Relaxed structures from a DFT study of Si substituting for Co at the coincidence interface of Si-terminated CoSi2(111) with β-Si3N4(0001)

They can include metastable forms and reference structures, such as a clean host or a free molecule. Learned potentials proposed many of the starting structures, and made any amorphous part.

A periodic cell (Co19N32Si65), relaxed in r2SCAN with the first 26 atoms held:
116
Lattice="7.5171 0 0 -3.7586 6.51 0 3.7586 -2.17 27.2728" pbc="T T T"
Si 3.755 2.171 0.519
Si 0.167 2.176 0.615
Si -1.964 5.275 0.615
Si 1.785 5.571 0.615
Si 9.728 -1.459 23.218
Si 5.142 -1.187 23.218
Si 7.67 2.648 23.218
N -0.004 4.341 23.22
N 2.367 0.247 23.263
N 6.115 1.931 23.263
N 2.783 4.335 23.263
N 8.937 -1.884 24.659
N 5.17 -0.29 24.659
N 8.434 2.176 24.659
Si 2.268 1.125 24.775
Si 5.404 1.406 24.775
N 3.755 2.171 24.774
Si 3.593 3.982 24.775
Si 9.295 -1.256 26.278
Si 5.535 -0.913 26.278
Si 7.711 2.172 26.278
Si 3.755 2.171 26.638
Co 7.246 -2.151 27.038
Co 9.51 0.845 27.038
Co 5.784 1.308 27.038
Co -0.004 4.341 27.212
Si 3.697 0.014 2.1
Si 5.645 3.199 2.1
Si 1.914 3.292 2.103
Si 7.509 -0.002 2.195
Co 0.045 2.178 2.868
Co 3.753 2.169 2.866
Co -1.904 5.376 2.87
Co 1.839 5.462 2.871
Si 1.891 1.061 3.644
Si 5.644 1.11 3.643
Si 3.724 4.337 3.644
Si -0.007 4.339 3.651
Si -0.007 2.168 5.173
Si 3.748 2.165 5.172
Si -1.889 5.417 5.174
Si 1.866 5.422 5.174
Co 1.871 1.087 5.931
Co 5.623 1.08 5.93
Co 3.752 4.332 5.931
Co -0.01 4.336 5.952
Si 3.743 -0.002 6.707
Si 7.507 -0.002 6.692
Si 5.632 3.245 6.708
Si 1.873 3.258 6.709
Si 5.61 1.042 8.206
Si 1.848 1.123 8.207
Si -0.007 4.337 8.243
Si 3.798 4.338 8.208
Co 3.672 0.001 9.03
Co 7.511 -0.004 9.001
Co 5.666 3.182 9.031
Co 1.914 3.319 9.03
Si 3.75 2.167 9.705
Si 0.082 2.137 9.763
Si -1.957 5.359 9.763
Si 1.852 5.514 9.762
Si 3.547 -0.1 11.243
Si 5.822 3.123 11.244
Si 1.892 3.481 11.243
Si 7.512 -0.002 11.294
Co 5.485 -0.808 12.149
Co 5.466 5.156 12.15
Co 0.311 2.157 12.15
Si 3.753 2.169 12.222
Si -0.004 4.338 12.585
Si 1.872 0.782 12.935
Si 5.897 1.233 12.934
Si 3.493 4.492 12.935
Si 5.22 -1.109 14.428
Si 0.182 2.538 14.428
N -0.005 4.339 14.438
Si 5.859 5.077 14.428
N 2.313 0.262 14.555
N 6.125 1.875 14.555
N 2.823 4.37 14.555
N 5.124 -0.235 15.936
N 0.986 2.185 15.936
N 5.151 4.559 15.937
Si 2.371 1.181 15.981
Si 5.301 1.465 15.981
N 3.754 2.169 15.95
Si 3.59 3.862 15.981
Si 5.13 -1.154 17.399
N 2.35 0.223 17.419
N 6.142 1.927 17.418
Si 0.188 2.64 17.399
N -0.004 4.34 17.382
N 2.77 4.359 17.419
Si 5.944 5.022 17.399
N 5.15 -0.217 18.858
Si 2.381 1.144 18.881
Si 5.33 1.493 18.881
N 0.989 2.154 18.858
N 3.754 2.17 18.874
Si 3.553 3.873 18.881
N 5.124 4.573 18.858
Si 9.698 -1.492 20.318
Si 5.128 -1.145 20.318
N 2.359 0.219 20.338
N 6.142 1.937 20.338
Si 7.713 2.638 20.318
N -0.004 4.34 20.306
N 2.762 4.355 20.338
N 5.157 -0.226 21.777
Si 2.376 1.157 21.801
Si 5.322 1.483 21.801
N 0.978 2.154 21.777
N 3.755 2.171 21.805
Si 3.567 3.871 21.801
N 5.129 4.584 21.777

A periodic cell (Co19N32Si65), relaxed in r2SCAN with the first 26 atoms held:
116
Lattice="7.5171 0 0 -3.7586 6.51 0 3.7586 -2.17 27.2728" pbc="T T T"
Si 3.755 2.171 0.519
Si 0.167 2.176 0.615
Si -1.964 5.275 0.615
Si 1.785 5.571 0.615
Si 9.728 -1.459 23.218
Si 5.142 -1.187 23.218
Si 7.67 2.648 23.218
N -0.004 4.341 23.22
N 2.367 0.247 23.263
N 6.115 1.931 23.263
N 2.783 4.335 23.263
N 8.937 -1.884 24.659
N 5.17 -0.29 24.659
N 8.434 2.176 24.659
Si 2.268 1.125 24.775
Si 5.404 1.406 24.775
N 3.755 2.171 24.774
Si 3.593 3.982 24.775
Si 9.295 -1.256 26.278
Si 5.535 -0.913 26.278
Si 7.711 2.172 26.278
Si 3.755 2.171 26.638
Co 7.246 -2.151 27.038
Co 9.51 0.845 27.038
Co 5.784 1.308 27.038
Co -0.004 4.341 27.212
Si 3.697 -0.005 2.097
Si 5.641 3.178 2.095
Si 1.915 3.267 2.1
Si 7.509 -0.026 2.19
Co 0.045 2.149 2.857
Co 3.749 2.144 2.86
Co -1.907 5.355 2.861
Co 1.841 5.44 2.856
Si 1.887 1.034 3.645
Si 5.641 1.086 3.629
Si -0.009 4.312 3.611
Si 3.721 4.312 3.632
Si 1.863 5.384 5.149
Si -0.008 2.117 5.155
Si 3.742 2.121 5.16
Si -1.898 5.374 5.158
Co 1.863 1.032 5.941
Co 5.623 1.034 5.914
Co -0.01 4.288 5.891
Co 3.738 4.293 5.915
Si 3.742 -0.057 6.673
Si 7.5 -0.05 6.707
Si 1.864 3.206 6.676
Si 5.626 3.205 6.654
Si 1.847 1.029 8.223
Si 5.607 1.012 8.192
Si -0.015 4.258 8.166
Si 3.775 4.279 8.19
Co 5.661 3.169 8.948
Co 3.705 -0.106 8.98
Co 7.482 -0.059 9.04
Co 1.877 3.216 8.986
Si 1.851 5.365 9.588
Si 3.762 2.089 9.681
Si -1.946 5.315 9.736
Si 0.017 2.114 9.765
Si 3.512 -0.028 11.201
Si 5.641 3.142 11.17
Si 1.993 3.178 11.237
Si 7.621 0.074 11.315
Co 3.795 2.059 11.975
Si 5.576 -0.833 12.122
Co 5.463 5.232 12.132
Co 0.195 2.18 12.159
Si -0.114 4.295 12.533
Si 2.016 0.974 12.919
Si 3.687 4.076 12.934
Si 5.674 1.526 13.011
Si 0.187 2.561 14.434
N 0.011 4.401 14.385
Si 5.848 5.155 14.411
Si 5.247 -1.099 14.503
N 2.845 4.37 14.507
N 2.312 0.327 14.554
N 6.117 1.957 14.633
N 5.153 4.609 15.929
N 5.152 -0.207 15.977
Si 2.367 1.218 15.99
Si 5.298 1.504 16.035
N 0.988 2.229 15.95
N 3.754 2.203 15.988
Si 3.597 3.896 15.973
Si 5.135 -1.135 17.431
N 2.351 0.252 17.424
Si 0.191 2.669 17.415
N -0.004 4.369 17.387
N 2.776 4.383 17.42
Si 5.943 5.054 17.398
N 6.148 1.955 17.459
N 5.152 -0.199 18.881
Si 2.383 1.164 18.89
Si 5.332 1.512 18.909
N 0.996 2.179 18.868
N 3.758 2.187 18.891
Si 3.557 3.888 18.883
N 5.126 4.592 18.856
Si 9.698 -1.48 20.319
Si 5.13 -1.137 20.33
N 2.359 0.23 20.34
Si 7.717 2.651 20.328
N -0.004 4.352 20.311
N 2.764 4.366 20.34
N 6.148 1.95 20.357
N 5.156 -0.22 21.784
Si 2.378 1.162 21.805
Si 5.32 1.488 21.809
N 0.983 2.161 21.781
N 3.755 2.175 21.809
Si 3.568 3.876 21.802
N 5.129 4.589 21.775

A slab (Co19N32Si65), relaxed in r2SCAN with the first 26 atoms held:
116
Lattice="7.5171 0 0 -3.7586 6.51 0 0 0 38.84" pbc="T T F"
Si 0.153 2.648 15.513
N -0.004 4.341 15.516
Si -1.548 5.051 15.513
Si 1.383 5.323 15.513
N 2.367 0.247 15.559
N 6.115 1.93 15.559
N 2.783 4.335 15.559
N 0.917 2.176 16.954
N -2.339 4.626 16.954
N 1.41 6.22 16.954
Si 2.268 1.125 17.071
Si 5.404 1.406 17.071
N 3.755 2.171 17.07
Si 3.593 3.981 17.071
Si 0.194 2.171 18.574
Si -1.982 5.254 18.574
Si 1.775 5.597 18.574
Si 3.755 2.171 18.934
Co 1.993 0.845 19.334
Co 5.784 1.308 19.334
Co 3.487 4.359 19.334
Co -0.004 4.341 19.508
Si 7.513 0.001 20.088
Si 3.926 0.006 20.184
Si 1.795 3.105 20.184
Si 5.544 3.401 20.184
N -0.004 4.34 6.492
N 2.316 0.265 6.721
N 6.124 1.877 6.721
N 2.823 4.369 6.721
Si -0.03 2.67 6.974
Si -1.438 5.198 6.974
Si 1.455 5.153 6.974
Si 2.368 1.163 8.141
Si 5.32 1.474 8.141
Si 3.575 3.874 8.141
N 3.754 2.17 8.182
N 1.011 2.251 8.241
N -2.321 4.505 8.241
N 1.297 6.264 8.241
N 2.315 0.241 9.67
N 6.145 1.888 9.67
Si 0.177 2.627 9.721
N -0.004 4.34 9.676
N 2.804 4.382 9.67
Si -1.579 5.04 9.721
Si 1.389 5.355 9.721
Si 2.382 1.146 11.141
Si 5.328 1.494 11.141
N 3.755 2.171 11.145
Si 3.553 3.872 11.141
N 0.991 2.161 11.162
N -2.389 4.569 11.162
N 1.386 6.292 11.162
N 2.36 0.224 12.617
N 6.138 1.936 12.617
Si 0.191 2.637 12.616
N -0.004 4.34 12.606
N 2.766 4.352 12.617
Si -1.577 5.023 12.616
Si 1.373 5.361 12.616
Si 2.376 1.156 14.086
Si 5.323 1.484 14.086
N 0.975 2.151 14.073
N 3.755 2.171 14.097
Si 3.565 3.872 14.086
N -2.39 4.587 14.073
N 1.403 6.283 14.073
Si 1.889 1.031 21.678
Si 5.673 1.13 21.677
Si 3.698 4.355 21.677
Si -0.005 4.344 21.766
Co 3.808 0.016 22.448
Co 7.512 0.001 22.438
Co 1.858 3.203 22.445
Co 5.595 3.298 22.448
Si -0.038 2.171 23.22
Si 3.754 2.173 23.238
Si 1.891 5.399 23.219
Si -1.868 5.457 23.22
Si 7.511 0.007 24.749
Si 3.764 0.01 24.758
Si 1.871 3.25 24.758
Si 5.623 3.269 24.759
Co -0.015 2.172 25.507
Co -1.884 5.44 25.508
Co 1.881 5.424 25.506
Co 3.753 2.175 25.556
Si 1.865 1.088 26.312
Si 5.637 1.079 26.31
Si -0.005 4.343 26.292
Si 3.757 4.35 26.311
Si -0.009 2.179 27.793
Si -1.876 5.425 27.794
Si 1.868 5.42 27.793
Si 3.752 2.173 27.851
Co 1.854 1.08 28.635
Co 5.648 1.075 28.634
Co -0.006 4.343 28.603
Co 3.756 4.365 28.635
Si 7.511 0.006 29.3
Si 3.751 0.001 29.364
Si -1.881 3.26 29.365
Si 1.871 3.263 29.365
Si -0.005 4.339 30.84
Si 1.92 1.113 30.887
Si 5.585 1.111 30.886
Si 3.755 4.284 30.887
Co 3.752 0.008 31.696
Co 1.883 3.25 31.697
Co 5.625 3.248 31.696
Si 7.512 0 32.129
Si 3.753 2.167 32.276
Si -0.004 2.363 32.438
Si -1.718 5.326 32.437
Si 1.707 5.328 32.436
